Relaxed crystal structures

Pr6Pd13Cd4 (Im-3m), relaxed in r2SCAN:
{"group": "Im-3m", "cell": {"a": 9.837}, "sites": [["Pr", "12e", 0.3026, 0, 0], ["Pd", "2a", 0, 0, 0], ["Pd", "24h", 0, 0.3395, 0.3395], ["Cd", "8c", 0.25, 0.25, 0.25]]}

PrPd2In (P63/mmc), relaxed in r2SCAN:
{"group": "P6_3/mmc", "cell": {"a": 4.635, "c": 9.276}, "sites": [["Pr", "2c", "1/3", "2/3", 0.25], ["In", "2a", 0, 0, 0], ["Pd", "4f", "1/3", "2/3", 0.5797]]}

Pr6Pd13Zn4 (Im-3m), relaxed in r2SCAN:
{"group": "Im-3m", "cell": {"a": 9.654}, "sites": [["Pr", "12e", 0.3028, 0, 0], ["Pd", "2a", 0, 0, 0], ["Pd", "24h", 0, 0.3286, 0.3286], ["Zn", "8c", 0.25, 0.25, 0.25]]}

PrYPd2 (Pmmn), relaxed in r2SCAN:
{"group": "Pmmn", "origin": 2, "cell": {"a": 3.811, "b": 4.605, "c": 10.758}, "sites": [["Y", "2a", 0.25, 0.25, 0.8921], ["Pr", "2b", 0.25, 0.75, 0.6191], ["Pd", "2a", 0.25, 0.25, 0.1572], ["Pd", "2b", 0.25, 0.75, 0.3264]]}

Pr3Mg2Pd6 (Im-3m), relaxed in r2SCAN:
{"group": "Im-3m", "cell": {"a": 9.744}, "sites": [["Pr", "12e", 0.3013, 0, 0], ["Pd", "24h", 0, 0.3349, 0.3349], ["Mg", "8c", 0.25, 0.25, 0.25]]}

PrPd2Ga (Pnma), relaxed in r2SCAN:
{"group": "Pnma", "cell": {"a": 7.606, "b": 7.09, "c": 5.764}, "sites": [["Pr", "4c", 0.0343, 0.25, 0.1491], ["Pd", "8d", 0.1761, 0.0537, 0.5891], ["Ga", "4c", 0.3793, 0.25, 0.8498]]}

Ca3PrPd4 (P4/mmm), relaxed in r2SCAN:
{"group": "P4/mmm", "cell": {"a": 3.558, "c": 14.066}, "sites": [["Pr", "1a", 0, 0, 0], ["Ca", "2g", 0, 0, 0.2557], ["Ca", "1b", 0, 0, 0.5], ["Pd", "2h", 0.5, 0.5, 0.1263], ["Pd", "2h", 0.5, 0.5, 0.3772]]}

Ca3Pr3Mg4Pd12 (R3m), relaxed in r2SCAN:
{"group": "R3m", "cell": {"a": 13.705, "c": 8.407}, "sites": [["Pr", "9b", 0.1027, -0.1027, 0.202], ["Ca", "9b", -0.1012, 0.1012, 0.7941], ["Pd", "9b", -0.1108, 0.1108, 0.4396], ["Pd", "9b", 0.1118, -0.1118, 0.5501], ["Pd", "18c", 0.3334, 0.0002, -0.0034], ["Mg", "3a", 0, 0, 0.5018], ["Mg", "9b", 0.4991, 0.5009, 0.4947]]}

Pr3Pd6Ga2 (Im-3m), relaxed in r2SCAN:
{"group": "Im-3m", "cell": {"a": 9.578}, "sites": [["Pr", "12e", 0.291, 0, 0], ["Pd", "24h", 0, 0.3306, 0.3306], ["Ga", "8c", 0.25, 0.25, 0.25]]}

Pr3Pd6Ga2 (Fmm2), relaxed in r2SCAN:
{"group": "Fmm2", "cell": {"a": 9.626, "b": 13.706, "c": 13.568}, "sites": [["Pr", "8d", 0.3052, 0, 0], ["Pr", "8c", 0, 0.1503, 0.1629], ["Pr", "8c", 0, 0.1488, 0.8587], ["Pd", "4a", 0, 0, 0.0134], ["Pd", "4a", 0, 0, 0.6788], ["Pd", "8c", 0, 0.3212, 0.0089], ["Pd", "16e", 0.3242, 0.1615, 0.1702], ["Pd", "16e", 0.3249, 0.16, 0.8454], ["Ga", "8d", 0.249, 0, 0.2559], ["Ga", "8b", 0.25, 0.25, 0.0091]]}

Pr3Pd6Ga2 (Immm), relaxed in r2SCAN:
{"group": "Immm", "cell": {"a": 15.023, "b": 7.188, "c": 4.084}, "sites": [["Pr", "2d", 0.5, 0, 0.5], ["Pr", "4e", 0.1281, 0, 0], ["Pd", "8n", 0.3181, 0.2007, 0], ["Pd", "4h", 0, 0.1924, 0.5], ["Ga", "4f", 0.2108, 0.5, 0]]}
